Relaxed point defects in YCoC6N6 (P63/mmc)

Each is one defect in a periodic cell, named by the atoms that it adds and removes. Nearby atoms may have rearranged, and its site needn't be the most stable one. Unless it was free, the lattice is the bulk crystal's, which may come from another functional.

One interstitial Li atom (C36Co6LiN36Y6, net moment 1 μB), relaxed in r2SCAN with the lattice free:
85
Lattice="11.0308 6.368 -0.0068 -0.1295 12.9568 -0.0263 0.0072 -0.026 12.9045" pbc="T T T"
Co 7.262 12.917 -0.021
C 2.28 5.676 1.024
C 3.607 7.952 1.034
C 8.555 12.081 1.036
C 1.12 12.167 1.017
C 5.921 12.151 1.018
C 4.9 5.633 1.073
C 9.653 5.648 1.053
C 11.014 7.9 1.06
C 7.278 14.388 1.129
N -0.012 2.467 1.749
N 1.463 5.221 1.706
N 8.839 5.194 1.743
N 3.585 8.918 1.671
N 1.915 11.648 1.68
N 9.35 11.565 1.702
N 5.093 11.683 1.677
N 5.683 5.149 1.779
N 7.264 15.289 1.859
Y 7.279 4.242 3.226
Y 10.949 10.677 3.21
Y 3.516 10.752 3.155
N 3.474 8.983 4.608
N 5.159 11.613 4.616
N 9.406 11.75 4.629
N 2.001 11.818 4.623
N 1.514 5.098 4.694
N 10.82 8.833 4.681
N 8.757 18 4.705
N 5.721 5.05 4.818
N 6.915 15.428 4.888
C 3.552 8.036 5.28
C 5.964 12.058 5.318
C 8.586 12.201 5.309
C 1.179 12.258 5.309
C 2.3 5.598 5.392
C 4.901 5.626 5.429
C 10.897 7.892 5.351
C 9.572 18.504 5.358
C 7.069 14.424 5.459
Li 5.688 3.527 6.32
Co 3.6 6.444 6.43
Co 11.006 6.371 6.43
Co 7.241 12.845 6.426
C 7.377 11.29 7.438
C 1.275 0.837 7.487
C 9.68 7.082 7.53
C 2.262 7.159 7.526
C 4.893 7.195 7.549
C -0.068 11.437 7.49
C 8.519 13.658 7.521
C 5.88 13.388 7.572
C 3.739 4.585 7.743
N 4.449 3.657 7.943
N 2.076 1.355 8.145
N 7.443 10.347 8.105
N 8.86 7.535 8.21
N 1.438 7.64 8.19
N 5.706 7.68 8.228
N -0.032 10.491 8.159
N 9.302 14.175 8.197
N 5.028 13.736 8.275
Y -0.045 8.645 9.64
Y 7.307 8.568 9.647
Y 3.603 15.055 9.62
N 3.619 4.003 11.016
N 1.536 7.741 11.146
N 8.902 7.687 11.14
N 7.239 10.468 11.068
N 1.996 14.145 11.098
N 9.427 14.091 11.14
N 10.899 16.861 11.093
N 5.791 7.65 11.182
N 5.184 14.243 11.157
C 3.62 4.908 11.74
C 1.302 0.737 11.804
C 2.334 7.214 11.799
C 4.967 7.164 11.833
C 9.699 7.173 11.805
C 7.245 11.398 11.758
C 8.608 13.642 11.824
C 5.979 13.726 11.822
C 10.863 17.804 11.763
Co 3.626 6.398 12.87
Co 10.994 6.363 12.875
